Relaxed surfaces of MoN (P63mc)

Miller indices refer to the conventional cell with roughly a = 5.7 Å, c = 5.6 Å. A slab's termination, or an adsorbate's site, needn't be the most stable one. Unless it was free, the lattice is the bulk crystal's, which may come from another functional.

A (30-31) slab (56 Mo and 56 N atoms), relaxed in r2SCAN with the first 44 atoms held:
112
Lattice="5.737 0 0 2.8685 17.6278 0 0 0 25.7522" pbc="T T F"
Mo 2.869 3.983 10.895
Mo 5.737 3.979 11.041
Mo 4.425 12.813 10.973
Mo 7.049 12.813 10.973
N 1.436 8.343 11.314
N 4.301 8.343 11.314
N 5.737 11.111 11.262
N 2.869 11.281 11.315
Mo 5.737 6.764 11.565
Mo 4.181 15.558 11.632
Mo 7.293 15.558 11.632
Mo 2.869 6.688 11.689
N 5.737 2.063 12.057
N 2.869 2.235 12.105
N 1.436 5.173 12.106
N 4.301 5.173 12.106
Mo 2.869 9.393 12.484
Mo 1.556 0.595 12.562
Mo 4.181 0.595 12.562
Mo 5.737 9.389 12.63
N 4.301 13.753 12.903
N 7.173 13.753 12.903
N 5.737 16.52 12.851
N 2.869 16.69 12.904
Mo 1.312 3.339 13.221
Mo 4.425 3.339 13.221
Mo 5.737 12.173 13.154
Mo 2.869 12.097 13.278
N 5.737 7.472 13.646
N 2.869 7.644 13.694
N 4.301 10.582 13.695
N 7.173 10.582 13.695
Mo 2.869 14.802 14.073
Mo 1.556 6.004 14.151
Mo 4.181 6.004 14.151
Mo 5.737 14.798 14.219
N 2.869 4.301 14.44
N 1.432 1.534 14.492
N 4.305 1.534 14.492
N 5.737 4.472 14.493
Mo 5.737 17.582 14.743
Mo 4.425 8.748 14.81
Mo 7.049 8.748 14.81
Mo 2.869 17.506 14.867
N 2.869 3.409 7.524
N 5.737 3.435 7.556
Mo 2.869 10.679 7.939
Mo 1.36 1.866 7.98
Mo 4.377 1.866 7.98
Mo 5.737 10.614 7.974
N 5.737 0.342 8.15
N 2.869 0.405 8.115
N 4.324 15.081 8.243
N 7.15 15.081 8.243
Mo 2.869 13.727 8.5
Mo 1.558 4.518 8.589
Mo 4.179 4.518 8.589
N 4.305 11.958 8.727
N 7.169 11.958 8.727
Mo 5.737 13.539 8.73
N 2.869 8.912 8.89
N 5.737 8.921 8.876
Mo 5.737 16.259 9.037
Mo 2.869 16.229 9.413
N 5.737 5.817 9.512
N 2.869 5.923 9.535
Mo 1.375 7.409 9.48
Mo 4.362 7.409 9.48
N 1.433 2.864 9.789
N 4.304 2.864 9.789
Mo 5.737 1.29 10.035
Mo 2.869 1.225 10.118
Mo 4.198 10.132 10.069
Mo 7.276 10.132 10.069
N 2.869 14.269 10.502
N 4.326 17.342 10.513
N 7.148 17.342 10.513
N 5.737 14.467 10.555
N 5.737 12.902 15.223
N 4.306 15.98 15.238
N 7.168 15.98 15.238
N 2.869 13.063 15.275
Mo 5.737 2.596 15.671
Mo 4.221 11.453 15.698
Mo 7.253 11.453 15.698
Mo 2.869 2.632 15.754
N 2.869 9.757 15.979
N 5.737 9.915 16.008
N 1.443 6.887 16.236
N 4.294 6.887 16.236
Mo 5.737 5.299 16.302
Mo 2.869 5.372 16.316
Mo 4.431 14.115 16.484
Mo 7.043 14.115 16.484
N 1.427 3.828 16.888
N 4.31 3.828 16.888
N 5.737 0.846 17.023
N 2.869 0.759 17.076
Mo 5.737 8.166 17.116
Mo 4.167 16.765 17.125
Mo 7.307 16.765 17.125
Mo 2.869 8.252 17.402
N 2.869 15.249 17.479
N 5.737 15.365 17.503
N 4.329 12.346 17.617
N 7.145 12.346 17.617
Mo 1.466 2.098 17.818
Mo 4.271 2.098 17.818
Mo 5.737 10.812 17.832
Mo 2.869 10.92 17.774
N 4.304 9.283 18.252
N 7.17 9.283 18.252
